Relaxed structures from a DFT study of these cases, among others:
- a bilayer of H-MoSTe (Te-Mo-S from the bottom) on WSe2 in AbA BcB stacking; sites lettered from the bottom, anions in capitals, strained to a common lattice
- a bilayer of H-MoSTe (Te-Mo-S from the bottom) on WSe2 in AbA CaC stacking; sites lettered from the bottom, anions in capitals, strained to a common lattice
- a bilayer of H-MoSTe (Te-Mo-S from the bottom) on WSe2 midway between AbA BcB and AbA CaC stacking; sites lettered from the bottom, anions in capitals, strained to a common lattice
- a bilayer of H-MoSTe (Te-Mo-S from the bottom) on WSe2 in AbA AbA stacking; sites lettered from the bottom, anions in capitals, strained to a common lattice
- a bilayer of H-MoSTe (Te-Mo-S from the bottom) on WSe2 sliding from AbA BcB to AbA CaC stacking; sites lettered from the bottom, anions in capitals, strained to a common lattice
- a bilayer of H-MoSTe (Te-Mo-S from the bottom) on WSe2 with its upper layer shifted 1/6 of the cell's long diagonal from AbA AbA stacking; sites lettered from the bottom, anions in capitals, strained to a common lattice
- a bilayer of H-MoSTe (Te-Mo-S from the bottom) on WSe2 with its upper layer shifted 5/12 of the cell's long diagonal from AbA AbA stacking; sites lettered from the bottom, anions in capitals, strained to a common lattice
- a bilayer of H-MoSTe (Te-Mo-S from the bottom) on WSe2 with its upper layer shifted 7/12 of the cell's long diagonal from AbA AbA stacking; sites lettered from the bottom, anions in capitals, strained to a common lattice

They can include metastable forms, forms that only their symmetry keeps from distorting, and reference structures, such as a clean host or a free molecule. Many lattices were held, and may come from another functional.

A free-standing sheet (1 Mo, 1 S, 2 Se, 1 Te and 1 W atoms), relaxed in r2SCAN+rVV10:
6
Lattice="2.8795 -1.6625 0 2.8795 1.6625 0 0 0 24" pbc="T T F"
Se 0 0 6.621
W 1.92 0 8.281
Se 0 0 9.941
Te 0 0 13.996
Mo 1.92 0 15.899
S 0 0 17.379

A free-standing sheet (1 Mo, 1 S, 2 Se, 1 Te and 1 W atoms), relaxed in r2SCAN+rVV10 with the layers' lateral shift held:
6
Lattice="2.8795 -1.6625 0 2.8795 1.6625 0 0 0 24" pbc="T T F"
Se 0.003 0 6.737
W 1.92 0 8.397
Se 5.756 0 10.057
Te 0.963 0 13.88
Mo 2.879 0 15.783
S 0.957 0 17.262

A free-standing sheet (1 Mo, 1 S, 2 Se, 1 Te and 1 W atoms), relaxed in r2SCAN+rVV10:
6
Lattice="2.8795 -1.6625 0 2.8795 1.6625 0 0 0 24" pbc="T T F"
Se 0 0 6.888
W 1.92 0 8.547
Se 0 0 10.208
Te 1.92 0 13.729
Mo 3.839 0 15.632
S 1.92 0 17.112

A free-standing sheet (1 Mo, 1 S, 2 Se, 1 Te and 1 W atoms), relaxed in r2SCAN+rVV10 with the layers' lateral shift held:
6
Lattice="2.8795 -1.6625 0 2.8795 1.6625 0 0 0 24" pbc="T T F"
Se 5.758 0 6.865
W 1.92 0 8.523
Se 0.001 0 10.184
Te 2.398 0 13.753
Mo 4.32 0 15.655
S 2.401 0 17.135

A free-standing sheet (1 Mo, 1 S, 2 Se, 1 Te and 1 W atoms), relaxed in r2SCAN+rVV10 with the layers' lateral shift held:
6
Lattice="2.8795 -1.6625 0 2.8795 1.6625 0 0 0 24" pbc="T T F"
Se 0 0 6.849
W 1.92 0 8.508
Se 0 0 10.169
Te 2.88 0 13.768
Mo 4.799 0 15.671
S 2.879 0 17.151

A free-standing sheet (1 Mo, 1 S, 2 Se, 1 Te and 1 W atoms), relaxed in r2SCAN+rVV10 with the layers' lateral shift held:
6
Lattice="2.8795 -1.6625 0 2.8795 1.6625 0 0 0 24" pbc="T T F"
Se 0.001 0 6.878
W 1.92 0 8.537
Se 5.758 0 10.197
Te 3.361 0 13.739
Mo 5.279 0 15.643
S 3.358 0 17.122

A free-standing sheet (1 Mo, 1 S, 2 Se, 1 Te and 1 W atoms), relaxed in r2SCAN+rVV10:
6
Lattice="2.8795 -1.6625 0 2.8795 1.6625 0 0 0 24" pbc="T T F"
Se 0 0 6.909
W 1.92 0 8.568
Se 0 0 10.228
Te 3.839 0 13.708
Mo 0 0 15.612
S 3.839 0 17.091

A free-standing sheet (1 Mo, 1 S, 2 Se, 1 Te and 1 W atoms), relaxed in r2SCAN+rVV10 with the layers' lateral shift held:
6
Lattice="2.8795 -1.6625 0 2.8795 1.6625 0 0 0 24" pbc="T T F"
Se 5.757 0 6.741
W 1.919 0 8.4
Se 0.003 0 10.061
Te 4.795 0 13.876
Mo 0.96 0 15.779
S 4.802 0 17.259

A free-standing sheet (1 Mo, 1 S, 2 Se, 1 Te and 1 W atoms), relaxed in rev-vdW-DF2:
6
Lattice="2.8748 -1.6597 0 2.8748 1.6597 0 0 0 24" pbc="T T F"
Se 0 0 6.631
W 1.917 0 8.31
Se 0 0 9.99
Te 0 0 13.958
Mo 1.917 0 15.879
S 0 0 17.369

A free-standing sheet (1 Mo, 1 S, 2 Se, 1 Te and 1 W atoms), relaxed in rev-vdW-DF2 with the layers' lateral shift held:
6
Lattice="2.8748 -1.6597 0 2.8748 1.6597 0 0 0 24" pbc="T T F"
Se 0.003 0 6.746
W 1.917 0 8.425
Se 5.747 0 10.106
Te 0.962 0 13.843
Mo 2.874 0 15.764
S 0.955 0 17.254

A free-standing sheet (1 Mo, 1 S, 2 Se, 1 Te and 1 W atoms), relaxed in rev-vdW-DF2:
6
Lattice="2.8748 -1.6597 0 2.8748 1.6597 0 0 0 24" pbc="T T F"
Se 0 0 6.909
W 1.917 0 8.588
Se 0 0 10.27
Te 1.917 0 13.681
Mo 3.833 0 15.6
S 1.917 0 17.09

A free-standing sheet (1 Mo, 1 S, 2 Se, 1 Te and 1 W atoms), relaxed in rev-vdW-DF2 with the layers' lateral shift held:
6
Lattice="2.8748 -1.6597 0 2.8748 1.6597 0 0 0 24" pbc="T T F"
Se 5.748 0 6.883
W 1.916 0 8.561
Se 0.001 0 10.243
Te 2.394 0 13.707
Mo 4.312 0 15.627
S 2.397 0 17.117

A free-standing sheet (1 Mo, 1 S, 2 Se, 1 Te and 1 W atoms), relaxed in rev-vdW-DF2 with the layers' lateral shift held:
6
Lattice="2.8748 -1.6597 0 2.8748 1.6597 0 0 0 24" pbc="T T F"
Se 0 0 6.864
W 1.916 0 8.542
Se 0 0 10.224
Te 2.875 0 13.726
Mo 4.791 0 15.647
S 2.874 0 17.136

A free-standing sheet (1 Mo, 1 S, 2 Se, 1 Te and 1 W atoms), relaxed in rev-vdW-DF2 with the layers' lateral shift held:
6
Lattice="2.8748 -1.6597 0 2.8748 1.6597 0 0 0 24" pbc="T T F"
Se 0.001 0 6.898
W 1.917 0 8.577
Se 5.748 0 10.257
Te 3.356 0 13.691
Mo 5.27 0 15.613
S 3.352 0 17.102

A free-standing sheet (1 Mo, 1 S, 2 Se, 1 Te and 1 W atoms), relaxed in rev-vdW-DF2:
6
Lattice="2.8748 -1.6597 0 2.8748 1.6597 0 0 0 24" pbc="T T F"
Se 0 0 6.934
W 1.917 0 8.613
Se 0 0 10.293
Te 3.833 0 13.655
Mo 0 0 15.577
S 3.833 0 17.066

A free-standing sheet (1 Mo, 1 S, 2 Se, 1 Te and 1 W atoms), relaxed in rev-vdW-DF2 with the layers' lateral shift held:
6
Lattice="2.8748 -1.6597 0 2.8748 1.6597 0 0 0 24" pbc="T T F"
Se 5.747 0 6.75
W 1.916 0 8.429
Se 0.003 0 10.11
Te 4.787 0 13.839
Mo 0.959 0 15.761
S 4.794 0 17.25

A free-standing sheet (1 Mo, 1 S, 2 Se, 1 Te and 1 W atoms), relaxed in optB86b-vdW:
6
Lattice="2.8724 -1.6584 0 2.8724 1.6584 0 0 0 24" pbc="T T F"
Se 0 0 6.627
W 1.915 0 8.307
Se 0 0 9.988
Te 0 0 13.961
Mo 1.915 0 15.882
S 0 0 17.373

A free-standing sheet (1 Mo, 1 S, 2 Se, 1 Te and 1 W atoms), relaxed in optB86b-vdW with the layers' lateral shift held:
6
Lattice="2.8724 -1.6584 0 2.8724 1.6584 0 0 0 24" pbc="T T F"
Se 0.003 0 6.741
W 1.915 0 8.421
Se 5.742 0 10.103
Te 0.961 0 13.847
Mo 2.872 0 15.768
S 0.955 0 17.259

A free-standing sheet (1 Mo, 1 S, 2 Se, 1 Te and 1 W atoms), relaxed in optB86b-vdW:
6
Lattice="2.8724 -1.6584 0 2.8724 1.6584 0 0 0 24" pbc="T T F"
Se 0 0 6.903
W 1.915 0 8.582
Se 0 0 10.265
Te 1.915 0 13.686
Mo 3.83 0 15.605
S 1.915 0 17.096

A free-standing sheet (1 Mo, 1 S, 2 Se, 1 Te and 1 W atoms), relaxed in optB86b-vdW with the layers' lateral shift held:
6
Lattice="2.8724 -1.6584 0 2.8724 1.6584 0 0 0 24" pbc="T T F"
Se 5.744 0 6.874
W 1.915 0 8.553
Se 0.001 0 10.236
Te 2.392 0 13.715
Mo 4.309 0 15.635
S 2.395 0 17.126

A free-standing sheet (1 Mo, 1 S, 2 Se, 1 Te and 1 W atoms), relaxed in optB86b-vdW with the layers' lateral shift held:
6
Lattice="2.8724 -1.6584 0 2.8724 1.6584 0 0 0 24" pbc="T T F"
Se 0 0 6.857
W 1.915 0 8.537
Se 0 0 10.219
Te 2.873 0 13.731
Mo 4.787 0 15.652
S 2.872 0 17.143

A free-standing sheet (1 Mo, 1 S, 2 Se, 1 Te and 1 W atoms), relaxed in optB86b-vdW with the layers' lateral shift held:
6
Lattice="2.8724 -1.6584 0 2.8724 1.6584 0 0 0 24" pbc="T T F"
Se 0.001 0 6.892
W 1.915 0 8.571
Se 5.744 0 10.253
Te 3.353 0 13.696
Mo 5.266 0 15.618
S 3.35 0 17.108

A free-standing sheet (1 Mo, 1 S, 2 Se, 1 Te and 1 W atoms), relaxed in optB86b-vdW:
6
Lattice="2.8724 -1.6584 0 2.8724 1.6584 0 0 0 24" pbc="T T F"
Se 0 0 6.924
W 1.915 0 8.604
Se 0 0 10.286
Te 3.83 0 13.664
Mo 0 0 15.585
S 3.83 0 17.075

A free-standing sheet (1 Mo, 1 S, 2 Se, 1 Te and 1 W atoms), relaxed in optB86b-vdW with the layers' lateral shift held:
6
Lattice="2.8724 -1.6584 0 2.8724 1.6584 0 0 0 24" pbc="T T F"
Se 5.742 0 6.745
W 1.915 0 8.424
Se 0.003 0 10.106
Te 4.784 0 13.843
Mo 0.958 0 15.765
S 4.79 0 17.255

A free-standing sheet (1 Mo, 1 S, 2 Se, 1 Te and 1 W atoms), relaxed in LDA:
6
Lattice="2.8332 -1.6357 0 2.8332 1.6357 0 0 0 24" pbc="T T F"
Se 0 0 6.651
W 1.889 0 8.314
Se 0 0 9.979
Te 0 0 13.97
Mo 1.889 0 15.876
S 0 0 17.349

A free-standing sheet (1 Mo, 1 S, 2 Se, 1 Te and 1 W atoms), relaxed in LDA with the layers' lateral shift held:
6
Lattice="2.8332 -1.6357 0 2.8332 1.6357 0 0 0 24" pbc="T T F"
Se 0.002 0 6.788
W 1.889 0 8.451
Se 5.664 0 10.116
Te 0.947 0 13.833
Mo 2.833 0 15.739
S 0.942 0 17.212

A free-standing sheet (1 Mo, 1 S, 2 Se, 1 Te and 1 W atoms), relaxed in LDA:
6
Lattice="2.8332 -1.6357 0 2.8332 1.6357 0 0 0 24" pbc="T T F"
Se 0 0 6.985
W 1.889 0 8.647
Se 0 0 10.314
Te 1.889 0 13.636
Mo 3.778 0 15.541
S 1.889 0 17.015

A free-standing sheet (1 Mo, 1 S, 2 Se, 1 Te and 1 W atoms), relaxed in LDA with the layers' lateral shift held:
6
Lattice="2.8332 -1.6357 0 2.8332 1.6357 0 0 0 24" pbc="T T F"
Se 5.665 0 6.95
W 1.889 0 8.613
Se 0.002 0 10.28
Te 2.36 0 13.67
Mo 4.25 0 15.576
S 2.362 0 17.049

A free-standing sheet (1 Mo, 1 S, 2 Se, 1 Te and 1 W atoms), relaxed in LDA with the layers' lateral shift held:
6
Lattice="2.8332 -1.6357 0 2.8332 1.6357 0 0 0 24" pbc="T T F"
Se 0 0 6.93
W 1.889 0 8.593
Se 0.001 0 10.259
Te 2.833 0 13.69
Mo 4.722 0 15.597
S 2.833 0 17.07

A free-standing sheet (1 Mo, 1 S, 2 Se, 1 Te and 1 W atoms), relaxed in LDA with the layers' lateral shift held:
6
Lattice="2.8332 -1.6357 0 2.8332 1.6357 0 0 0 24" pbc="T T F"
Se 0.001 0 6.97
W 1.889 0 8.633
Se 5.665 0 10.299
Te 3.307 0 13.65
Mo 5.194 0 15.557
S 3.304 0 17.03

A free-standing sheet (1 Mo, 1 S, 2 Se, 1 Te and 1 W atoms), relaxed in LDA:
6
Lattice="2.8332 -1.6357 0 2.8332 1.6357 0 0 0 24" pbc="T T F"
Se 0 0 7.015
W 1.889 0 8.679
Se 0 0 10.344
Te 3.778 0 13.604
Mo 0 0 15.512
S 3.778 0 16.984

A free-standing sheet (1 Mo, 1 S, 2 Se, 1 Te and 1 W atoms), relaxed in LDA with the layers' lateral shift held:
6
Lattice="2.8332 -1.6357 0 2.8332 1.6357 0 0 0 24" pbc="T T F"
Se 5.664 0 6.792
W 1.889 0 8.455
Se 0.002 0 10.12
Te 4.719 0 13.829
Mo 0.945 0 15.735
S 4.724 0 17.208

A free-standing sheet (1 Mo, 1 S, 2 Se, 1 Te and 1 W atoms), relaxed in r2SCAN+rVV10 with the layers' lateral shift held:
6
Lattice="2.8795 -1.6625 0 2.8795 1.6625 0 0 0 24" pbc="T T F"
Se 2.879 1.659 6.806
W 1.92 0 8.465
Se 2.88 -1.659 10.126
Te 2.88 0.411 13.811
Mo 4.799 0.416 15.714
S 2.879 0.419 17.194
